Relaxed structures from a DFT study of P on Te's site at the intrinsic stacking fault on (111) in ZnTe (F-43m)

They can include metastable forms and reference structures, such as a clean host or a free molecule. Learned potentials proposed many of the starting structures, and made any amorphous part.

A guest at one site (PTe95Zn96, charge -1), relaxed in r2SCAN:
192
Lattice="12.9704 -7.4884 0 0 14.9769 0 0 0 28.2747" pbc="T T T"
Te 6.482 -3.741 2.619
Te 10.816 -3.748 2.617
Te 0.018 0.01 2.567
Te 4.307 0.01 2.565
Te 8.642 0.001 2.619
Te 2.162 3.724 2.566
Te 6.479 3.74 2.616
Te 10.813 3.747 2.619
Te 0.001 7.483 2.619
Te 4.323 7.483 2.619
Te 8.652 7.49 2.619
Te 2.162 11.241 2.616
Zn 8.65 -4.987 3.49
Zn 10.806 -1.254 3.49
Zn 2.163 -1.223 3.485
Zn 6.454 -1.23 3.469
Zn 0.023 2.483 3.485
Zn 4.302 2.483 3.485
Zn 8.644 2.502 3.49
Zn 2.162 6.204 3.469
Zn 6.489 6.235 3.489
Zn 10.84 6.258 3.468
Zn 0.007 9.984 3.49
Zn 4.317 9.984 3.489
Te 8.647 -4.992 6.149
Te 2.163 -1.247 6.146
Te 6.48 -1.245 6.135
Te 10.809 -1.249 6.149
Te 0.003 2.495 6.146
Te 4.323 2.495 6.146
Te 8.648 2.497 6.149
Te 2.163 6.232 6.135
Te 6.487 6.24 6.149
Te 10.816 6.244 6.135
Te 0.002 9.983 6.149
Te 4.324 9.983 6.149
Zn 10.813 -6.24 7.026
Zn 4.322 -2.494 7.026
Zn 8.641 -2.492 7.023
Zn 2.163 1.248 7.029
Zn 6.483 1.248 7.026
Zn 10.81 1.248 7.029
Zn 0.003 4.989 7.026
Zn 4.323 4.989 7.026
Zn 8.655 4.996 7.022
Zn 2.163 8.728 7.023
Zn 6.486 8.736 7.029
Zn 0.003 12.483 7.026
Te 10.81 -6.241 9.682
Te 4.325 -2.496 9.682
Te 8.646 -2.495 9.68
Te 2.163 1.248 9.685
Te 6.487 1.247 9.682
Te 10.81 1.248 9.685
Te 0.001 4.992 9.682
Te 4.325 4.992 9.682
Te 8.65 4.993 9.68
Te 2.163 8.734 9.68
Te 6.486 8.736 9.684
Te 0.001 12.481 9.682
Zn 6.486 -3.744 10.574
Zn 10.809 -3.744 10.571
Zn 0.001 0 10.574
Zn 4.325 0 10.574
Zn 8.648 0 10.574
Zn 2.163 3.744 10.574
Zn 6.488 3.745 10.57
Zn 10.81 3.745 10.573
Zn 0.002 7.488 10.574
Zn 4.324 7.488 10.573
Zn 8.649 7.488 10.573
Zn 2.163 11.231 10.57
Te 6.486 -3.743 13.234
Te 10.809 -3.744 13.232
Te 0 0 13.234
Te 4.324 0 13.234
Te 8.647 0 13.235
Te 2.162 3.745 13.234
Te 6.486 3.744 13.232
Te 10.809 3.745 13.234
Te 0.001 7.489 13.235
Te 4.323 7.489 13.234
Te 8.648 7.488 13.234
Te 2.162 11.233 13.232
Zn 10.809 -6.24 14.133
Zn 4.323 -2.496 14.133
Zn 8.649 -2.497 14.134
Zn 2.162 1.248 14.133
Zn 6.485 1.249 14.133
Zn 10.809 1.248 14.131
Zn 0 4.992 14.133
Zn 4.324 4.992 14.133
Zn 8.646 4.992 14.134
Zn 2.162 8.738 14.134
Zn 6.486 8.737 14.131
Zn 0.001 12.481 14.133
Te 10.81 -6.24 16.787
Te 4.323 -2.494 16.787
Te 8.65 -2.497 16.789
Te 2.162 1.249 16.787
Te 6.484 1.249 16.787
Te 10.809 1.249 16.785
Te 0.001 4.993 16.788
Te 4.323 4.993 16.787
Te 8.643 4.991 16.789
Te 2.162 8.742 16.789
Te 6.485 8.738 16.785
Te 0 12.483 16.787
Zn 6.486 -3.743 17.682
Zn 10.812 -3.745 17.691
Zn 0.001 0.002 17.688
Zn 4.322 0.002 17.688
Zn 8.647 0 17.682
Zn 2.162 3.744 17.688
Zn 6.481 3.743 17.691
Zn 10.808 3.746 17.682
Zn 0.001 7.49 17.682
Zn 4.323 7.49 17.682
Zn 8.647 7.489 17.682
Zn 2.162 11.238 17.691
Te 6.485 -3.742 20.323
Te 10.819 -3.749 20.334
Te 0.002 0.003 20.328
Te 4.32 0.003 20.328
Te 8.646 0 20.323
Te 2.161 3.742 20.328
Te 6.474 3.739 20.334
Te 10.807 3.746 20.322
Te 0 7.49 20.323
Te 4.321 7.49 20.322
Te 8.646 7.488 20.322
Te 2.161 11.246 20.334
Zn 8.648 -4.991 21.215
Zn 6.482 -1.245 21.219
Zn 10.809 -1.249 21.215
Zn 8.644 2.498 21.214
Zn 2.161 6.238 21.219
Zn 6.484 6.24 21.214
Zn 10.811 6.243 21.219
Zn 0.001 9.988 21.215
Zn 4.321 9.988 21.214
Zn 2.161 -1.233 21.252
Zn 0.011 2.491 21.252
Zn 4.311 2.491 21.252
Te 8.649 -4.992 23.854
Te 2.161 -1.2 23.887
Te 6.475 -1.242 23.856
Te 10.81 -1.25 23.854
Te 0.04 2.474 23.887
Te 4.281 2.473 23.887
Te 8.643 2.497 23.854
Te 2.161 6.23 23.856
Te 6.483 6.239 23.854
Te 10.817 6.247 23.856
Te 0 9.989 23.854
Te 4.321 9.988 23.854
Zn 10.825 -6.222 24.748
Zn 8.637 -2.49 24.731
Zn 12.964 -2.519 24.748
Zn 10.808 1.249 24.736
Zn 6.467 1.266 24.748
Zn 4.329 4.969 24.747
Zn 8.655 4.998 24.731
Zn 2.161 8.727 24.731
Zn 6.484 8.737 24.736
Zn 0.023 12.488 24.748
Zn 4.299 12.488 24.748
Zn 2.16 1.248 25.053
Te 10.864 -6.253 27.384
Te 8.644 -2.494 27.376
Te 4.306 -2.441 27.384
P 2.161 1.249 27.373
Te 6.43 1.236 27.384
Te 10.808 1.249 27.38
Te 0.039 4.951 27.385
Te 4.285 4.951 27.384
Te 8.65 4.995 27.376
Te 2.161 8.733 27.376
Te 6.485 8.737 27.38
Te 0.016 12.536 27.385
Zn 0.264 0.153 28.142
Zn 4.06 0.153 28.138
Zn 2.163 3.44 28.14
Zn 10.82 -3.751 28.226
Zn 6.456 -3.722 28.237
Zn 8.614 0.014 28.237
Zn 6.474 3.738 28.226
Zn 10.838 3.766 28.236
Zn 0.004 7.453 28.237
Zn 4.319 7.453 28.237
Zn 8.68 7.504 28.236
Zn 2.161 11.247 28.226
